Relaxed crystal structures

NaPb3PmO5 (P-6), relaxed in r2SCAN:
{"group": "P-6", "cell": {"a": 7.224, "c": 4.635}, "sites": [["Na", "1a", 0, 0, 0], ["Pb", "3k", 0.3379, 0.0428, 0.5], ["Pm", "1c", "1/3", "2/3", 0], ["O", "1b", 0, 0, 0.5], ["O", "1d", "1/3", "2/3", 0.5], ["O", "3j", 0.0525, 0.3332, 0]]}

NaPb3PmO5 (P21/m), relaxed in r2SCAN:
{"group": "P2_1/m", "cell": {"a": 6.599, "b": 3.554, "c": 18.347, "beta": 97.41}, "sites": [["Pm", "2e", 0.9144, 0.25, 0.075], ["Na", "2e", 0.4024, 0.25, 0.0553], ["O", "2e", 0.1369, 0.75, 0.0548], ["O", "2e", 0.6712, 0.75, 0.0769], ["O", "2e", 0.8627, 0.25, 0.2015], ["Pb", "2e", 0.6506, 0.75, 0.2076], ["O", "2e", -0.1292, 0.75, 0.3229], ["Pb", "2e", 0.0782, 0.25, 0.3173], ["O", "2e", -0.0024, 0.25, 0.4399], ["Pb", "2e", 0.212, 1.25, 0.5547]]}

NaPb3PmO5 (P21/m), relaxed in r2SCAN:
{"group": "P2_1/m", "cell": {"a": 6.848, "b": 3.601, "c": 61.974, "beta": 87.94}, "sites": [["Pm", "2e", 0.8609, 0.25, 0.0198], ["Na", "2e", 0.3611, 0.25, 0.0198], ["O", "2e", 0.0897, 0.75, 0.0183], ["O", "2e", 0.6325, 0.75, 0.0213], ["Pm", "2e", 0.5833, 0.75, 0.0594], ["Na", "2e", 0.0839, 0.75, 0.0591], ["O", "2e", 0.8128, 0.25, 0.0579], ["O", "2e", 0.3549, 0.25, 0.0607], ["Pm", "2e", 0.304, 0.25, 0.099], ["Na", "2e", 0.8091, 0.25, 0.0986], ["O", "2e", 0.5357, 0.75, 0.0975], ["O", "2e", 0.0736, 0.75, 0.101], ["Pm", "2e", 0.0343, 0.75, 0.1394], ["Na", "2e", 0.5432, 0.75, 0.1377], ["O", "2e", 0.2621, 0.25, 0.1362], ["O", "2e", 0.8041, 0.25, 0.1429], ["O", "2e", -0.0196, 0.75, 0.1769], ["Pb", "2e", 0.7934, 0.25, 0.1838], ["O", "2e", 0.0497, 0.25, 0.2111], ["Pb", "2e", 0.2351, 0.75, 0.2009], ["O", "2e", 0.2466, 0.75, 0.2384], ["Pb", "2e", 0.0759, 0.25, 0.2498], ["O", "2e", 0.3735, 0.25, 0.2699], ["Pb", "2e", 0.5414, 0.75, 0.2567], ["O", "2e", 0.6027, 0.75, 0.2939], ["Pb", "2e", 0.4397, 0.25, 0.3073], ["O", "2e", 0.7461, 0.25, 0.3248], ["Pb", "2e", 0.9075, 0.75, 0.3109], ["O", "2e", 0.9805, 0.75, 0.3481], ["Pb", "2e", 0.8195, 0.25, 0.362], ["O", "2e", 0.125, 0.25, 0.3793], ["Pb", "2e", 0.2858, 0.75, 0.3654], ["O", "2e", 0.3594, 0.75, 0.4026], ["Pb", "2e", 0.1987, 0.25, 0.4166], ["O", "2e", 0.5039, 0.25, 0.4338], ["Pb", "2e", 0.6646, 0.75, 0.4199], ["O", "2e", 0.7383, 0.75, 0.4572], ["Pb", "2e", 0.5776, 0.25, 0.4711], ["O", "2e", 0.8828, 0.25, 0.4883], ["Pb", "2e", 0.0435, 0.75, 0.4744]]}

NaPmO2 (R-3m), relaxed in r2SCAN:
{"group": "R-3m", "cell": {"a": 3.538, "c": 16.633}, "sites": [["Pm", "3a", 0, 0, 0], ["Na", "3b", 0, 0, 0.5], ["O", "6c", 0, 0, 0.2605]]}

NaPb3PmO5 (Pmna), relaxed in r2SCAN:
{"group": "Pmna", "cell": {"a": 4.727, "b": 27.961, "c": 11.145}, "sites": [["Pm", "4h", 0, 0.041, 0.1276], ["Na", "4h", 0, 0.0428, 0.6156], ["O", "4h", 0, 0.0399, 0.3427], ["O", "4h", 0, 0.0427, 0.9123], ["Pm", "4h", 0, 0.1257, 0.8779], ["Na", "4h", 0, 0.126, 0.3662], ["O", "4h", 0, 0.1291, 0.6624], ["O", "4h", 0, 0.1242, 0.1017], ["O", "4h", 0, 0.2057, 0.9171], ["O", "4h", 0, 0.202, 0.4308], ["Pb", "4h", 0, 0.2223, 0.6156], ["Pb", "4h", 0, 0.2074, 0.1187], ["Pb", "4h", 0, 0.3399, 0.3679], ["Pb", "4h", 0, 0.341, 0.8682], ["O", "4h", 0, 0.3605, 0.172], ["O", "4h", 0, 0.3614, 0.672], ["O", "4h", 0, 0.4175, 0.9222], ["O", "4h", 0, 0.4167, 0.4214], ["Pb", "4h", 0, 0.4373, 0.119], ["Pb", "4h", 0, 0.438, 0.617]]}

NaPb3PmO5 (Pmma), relaxed in r2SCAN:
{"group": "Pmma", "cell": {"a": 18.419, "b": 3.522, "c": 6.574}, "sites": [["Pm", "2a", 0, 0, 0], ["Na", "2c", 0, 0, 0.5], ["O", "4j", 0.0103, 0.5, 0.2384], ["O", "4i", 0.1296, 0, 0.0615], ["Pb", "4j", 0.1388, 0.5, 0.2794], ["O", "2f", 0.25, 0.5, 0.1007], ["Pb", "2e", 0.25, 0, 0.8951]]}

NaPb3PmO5 (P-1), relaxed in r2SCAN:
{"group": "P-1", "cell": {"a": 11.966, "b": 5.833, "c": 8.849, "alpha": 48.36, "beta": 82.87, "gamma": 72.88}, "sites": [["Pm", "2i", 0.0896, 0.198, -0.0015], ["Na", "2i", 0.0166, 0.7603, 0.4789], ["O", "2i", 0.03, 0.7357, 0.2321], ["O", "2i", 0.0304, 0.262, 0.2306], ["O", "2i", 0.2569, 0.7979, 0.0472], ["O", "2i", 0.2555, 0.316, 0.034], ["O", "2i", 0.4973, 0.7776, 0.9768], ["Pb", "2i", 0.1957, 0.3457, 0.2844], ["Pb", "2i", 0.4009, 0.8381, 0.1929], ["Pb", "2i", 0.3562, 0.7119, 0.8469]]}

NaPb3PmO5 (P21/m), relaxed in r2SCAN:
{"group": "P2_1/m", "cell": {"a": 6.843, "b": 3.6, "c": 63.922, "beta": 88.55}, "sites": [["Pm", "2e", 0.8617, 0.25, 0.0191], ["Na", "2e", 0.3633, 0.25, 0.0193], ["O", "2e", 0.0912, 0.75, 0.0177], ["O", "2e", 0.6341, 0.75, 0.0207], ["Pm", "2e", 0.5906, 0.75, 0.0578], ["Na", "2e", 0.0906, 0.75, 0.0569], ["O", "2e", 0.8199, 0.25, 0.0561], ["O", "2e", 0.36, 0.25, 0.0589], ["Pm", "2e", 0.3094, 0.25, 0.0959], ["Na", "2e", 0.8222, 0.25, 0.0966], ["O", "2e", 0.5425, 0.75, 0.0942], ["O", "2e", 0.085, 0.75, 0.099], ["Pm", "2e", 0.0615, 0.75, 0.1366], ["Na", "2e", 0.5662, 0.75, 0.1305], ["O", "2e", 0.2855, 0.25, 0.1325], ["O", "2e", 0.8279, 0.25, 0.1352], ["O", "2e", 0.9322, 0.75, 0.172], ["Pb", "2e", 0.7256, 0.25, 0.171], ["O", "2e", 0.8433, 0.25, 0.2054], ["Pb", "2e", 0.0318, 0.75, 0.2091], ["O", "2e", 0.8084, 0.75, 0.2396], ["Pb", "2e", 0.6138, 0.25, 0.2329], ["O", "2e", 0.6373, 0.25, 0.2691], ["Pb", "2e", 0.8118, 0.75, 0.2778], ["O", "2e", 0.5249, 0.75, 0.3013], ["Pb", "2e", 0.352, 0.25, 0.2901], ["O", "2e", 0.2981, 0.25, 0.3264], ["Pb", "2e", 0.4585, 0.75, 0.3384], ["O", "2e", 0.1451, 0.75, 0.3565], ["Pb", "2e", 0.9879, 0.25, 0.3434], ["O", "2e", 0.8994, 0.25, 0.3794], ["Pb", "2e", 0.0539, 0.75, 0.3927], ["O", "2e", 0.7379, 0.75, 0.4094], ["Pb", "2e", 0.5846, 0.25, 0.396], ["O", "2e", 0.4903, 0.25, 0.432], ["Pb", "2e", 0.6435, 0.75, 0.4455], ["O", "2e", 0.3285, 0.75, 0.4623], ["Pb", "2e", 0.1753, 0.25, 0.4488], ["O", "2e", 0.0809, 0.25, 0.4849], ["Pb", "2e", 0.234, 0.75, 0.4984]]}

NaPb3PmO5 (P-1), relaxed in r2SCAN:
{"group": "P-1", "cell": {"a": 7.618, "b": 9.138, "c": 11.984, "alpha": 76.87, "beta": 89.61, "gamma": 79.1}, "sites": [["Na", "2i", 0.0641, 0.4979, 0.1222], ["Na", "2i", 0.3103, 0.5507, 0.9421], ["Pb", "2i", 0.0074, 0.8436, 0.7802], ["Pb", "2i", 0.0982, 0.1929, 0.4997], ["Pb", "2i", 0.1364, 0.1809, 0.9173], ["Pb", "2i", 0.3738, 0.7336, 0.1361], ["Pb", "2i", 0.425, 0.8209, 0.4411], ["Pb", "2i", 0.4417, 0.2488, 0.2388], ["Pm", "2i", 0.1821, 0.5417, 0.373], ["Pm", "2i", 0.2866, 0.5233, 0.673], ["O", "2i", 0.0039, 0.7002, 0.9512], ["O", "2i", 0.0538, 0.3443, 0.3172], ["O", "2i", 0.0976, 0.7141, 0.2006], ["O", "2i", 0.1388, 0.3884, 0.5667], ["O", "2i", 0.1904, 0.7154, 0.4922], ["O", "2i", 0.2472, 0.3807, 0.8487], ["O", "2i", 0.2784, 0.7281, 0.7675], ["O", "2i", 0.3857, 0.4867, 0.1372], ["O", "2i", 0.4485, 0.3412, 0.3987], ["O", "2i", 0.4478, 0.6614, 0.3253]]}
